Relaxed crystal structures

Fe2MoO4 (P4122), relaxed in HSE06:
{"group": "P4_122", "cell": {"a": 6.089, "c": 8.441}, "sites": [["Mo", "4a", 0, 0.2119, 0], ["Fe", "4b", 0.5, 0.2322, 0], ["Fe", "4c", 0.2895, 0.2895, 0.375], ["O", "8d", 1.0111, 0.2376, 0.2467], ["O", "8d", 0.542, 0.2292, 0.2394]]}

Mn2ScMoO6 (P1), relaxed in r2SCAN+U:
{"group": "P1", "cell": {"a": 5.256, "b": 5.297, "c": 5.643, "alpha": 117.9, "beta": 90.31, "gamma": 119.06}, "sites": [["Mn", "1a", 0, 0, 0], ["Mn", "1a", 0.2918, 0.5665, 0.8368], ["Sc", "1a", 0.5025, 0.0061, 0.4836], ["Mo", "1a", 0.7934, 0.5841, 0.3723], ["O", "1a", 0.0572, 0.4959, 0.1886], ["O", "1a", 0.1812, 0.07, 0.6514], ["O", "1a", 0.4196, 0.1199, 0.1821], ["O", "1a", 0.602, 0.7802, 0.6512], ["O", "1a", 0.6745, 0.7549, 0.1738], ["O", "1a", 0.8852, 0.4816, 0.6611]]}

Mn2NbMoO6 (R3), relaxed in r2SCAN+U:
{"group": "R3", "cell": {"a": 5.337, "c": 14.376}, "sites": [["Mn", "3a", 0, 0, 0.362], ["Mn", "3a", 0, 0, 0.6392], ["Mo", "3a", 0, 0, 0.1509], ["Nb", "3a", 0, 0, 0.847], ["O", "9b", 0.3302, 0.0256, 0.2437], ["O", "9b", 0.7065, 0.9986, 0.7525]]}

Mn2MoO2(BO3) (Pbam), relaxed in r2SCAN+U:
{"group": "Pbam", "cell": {"a": 9.751, "b": 12.633, "c": 3.216}, "sites": [["Mn", "2a", 0, 0, 0], ["Mn", "2d", 0, 0.5, 0.5], ["Mn", "4g", 0.0075, 0.2775, 0], ["Mo", "4h", 0.2465, 0.1123, 0.5], ["B", "4h", 0.2712, 0.3599, 0.5], ["O", "4h", 0.3436, 0.4547, 0.5], ["O", "4g", 0.3884, 0.0813, 0], ["O", "4h", 0.3446, 0.2659, 0.5], ["O", "4g", 0.1102, 0.1391, 0], ["O", "4h", 0.1301, 0.3582, 0.5]]}

Fe2CrMoO6 (R3), relaxed in r2SCAN+U:
{"group": "R3", "cell": {"a": 5.151, "c": 13.734}, "sites": [["Fe", "3a", 0, 0, 0.358], ["Fe", "3a", 0, 0, 0.6418], ["Mo", "3a", 0, 0, 0.1518], ["Cr", "3a", 0, 0, 0.8473], ["O", "9b", 0.3189, 0.0107, 0.2509], ["O", "9b", 0.7111, 0.0126, 0.7515]]}

Fe2AlMoO6 (P1), relaxed in r2SCAN+U:
{"group": "P1", "cell": {"a": 5.023, "b": 5.105, "c": 5.39, "alpha": 117.2, "beta": 90.1, "gamma": 118.87}, "sites": [["Fe", "1a", 0, 0, 0], ["Fe", "1a", 0.2559, 0.5267, 0.8396], ["Al", "1a", 0.4767, 0.9668, 0.4612], ["Mo", "1a", 0.7829, 0.5647, 0.3749], ["O", "1a", 0.1013, 0.7685, 0.1723], ["O", "1a", 0.203, 0.7839, 0.6618], ["O", "1a", 0.407, 0.5041, 0.1853], ["O", "1a", 0.5494, 0.4157, 0.6541], ["O", "1a", 0.6925, 0.0932, 0.1912], ["O", "1a", 0.8572, 0.0671, 0.6551]]}

Mn2WMoO6 (P1), relaxed in r2SCAN+U:
{"group": "P1", "cell": {"a": 5.272, "b": 5.376, "c": 5.674, "alpha": 91.43, "beta": 117.38, "gamma": 119.15}, "sites": [["Mn", "1a", 0, 0, 0], ["Mn", "1a", 0.4593, 0.7243, 0.1789], ["W", "1a", 0.0427, 0.5157, 0.555], ["Mo", "1a", 0.4262, 0.2038, 0.6283], ["O", "1a", 0.2226, 0.9022, 0.8204], ["O", "1a", 0.2285, 0.7868, 0.3635], ["O", "1a", 0.5082, 0.6037, 0.8223], ["O", "1a", 0.5871, 0.4181, 0.3548], ["O", "1a", 0.9368, 0.3135, 0.83], ["O", "1a", 0.939, 0.1354, 0.3435]]}

Fe2GaMoO6 (R3), relaxed in HSE06:
{"group": "R3", "cell": {"a": 5.13, "c": 13.609}, "sites": [["Fe", "3a", 0, 0, 0.358], ["Fe", "3a", 0, 0, 0.6509], ["Mo", "3a", 0, 0, 0.1608], ["Ga", "3a", 0, 0, 0.8565], ["O", "9b", 0.322, 0.0053, 0.2542], ["O", "9b", 0.6972, -0.0028, 0.7562]]}

Fe2GaMoO6 (Pna21), relaxed in r2SCAN+U:
{"group": "Pna2_1", "cell": {"a": 5.144, "b": 9.029, "c": 9.558}, "sites": [["Fe", "4a", 0.1987, 0.1509, 0.581], ["Fe", "4a", 0.6845, 0.0427, 0.7903], ["Ga", "4a", 0.1819, 0.1517, -0.0088], ["Mo", "4a", 0.8098, 0.1639, 0.3023], ["O", "4a", 0.9668, 0.3337, 0.4274], ["O", "4a", 0.5131, 0.4934, 0.4277], ["O", "4a", 0.6395, 0.9889, 0.1966], ["O", "4a", 0.1617, 0.1498, 0.1857], ["O", "4a", 0.8552, 0.1718, 0.6673], ["O", "4a", 0.521, 0.1736, 0.9356]]}
